Relaxed crystal structures

CdMnCr4Se8 (F-43m), relaxed in r2SCAN:
{"group": "F-43m", "cell": {"a": 10.737}, "sites": [["Cd", "4a", 0, 0, 0], ["Mn", "4c", 0.25, 0.25, 0.25], ["Cr", "16e", 0.6248, 0.6248, 0.6248], ["Se", "16e", 0.3859, 0.3859, 0.3859], ["Se", "16e", 0.8605, 0.8605, 0.8605]]}

CdMn3Te4 (I-42m), relaxed in r2SCAN:
{"group": "I-42m", "cell": {"a": 6.377, "c": 12.73}, "sites": [["Cd", "2a", 0, 0, 0], ["Mn", "2b", 0, 0, 0.5], ["Mn", "4d", 0, 0.5, 0.25], ["Te", "8i", 0.2574, 0.2574, 0.1282]]}

Ba2Mn3CdAs4 (C222), relaxed in r2SCAN:
{"group": "C222", "cell": {"a": 5.974, "b": 13.65, "c": 5.97}, "sites": [["Cd", "2a", 0, 0, 0], ["Mn", "2b", 0, 0.5, 0], ["Mn", "2c", 0.5, 0, 0.5], ["Mn", "2d", 0, 0, 0.5], ["Ba", "4k", 0.25, 0.25, 0.7531], ["As", "8l", 0.2619, 0.1126, 0.2626]]}

CsMn3CdAs3 (P2221), relaxed in r2SCAN:
{"group": "P222_1", "cell": {"a": 10.791, "b": 6.088, "c": 6.085}, "sites": [["Cd", "2a", 0.1674, 0, 0], ["Mn", "2a", 0.8509, 0, 0], ["Mn", "2b", 0.1544, 0.5, 0], ["Mn", "2b", 0.861, 0.5, 0], ["As", "2c", 0, 0.2586, 0.25], ["Cs", "2d", 0.5, 0.2437, 0.25], ["As", "4e", 0.2807, 0.7312, 0.2716]]}

Na4Mn3CdAs4 (P-42m), relaxed in r2SCAN:
{"group": "P-42m", "cell": {"a": 6.014, "c": 7.093}, "sites": [["Cd", "1a", 0, 0, 0], ["Mn", "1d", 0.5, 0.5, 0], ["Mn", "2e", 0.5, 0, 0], ["As", "4n", 0.2621, 0.2621, 0.2183], ["Na", "4n", 0.2485, 0.2485, 0.6431]]}
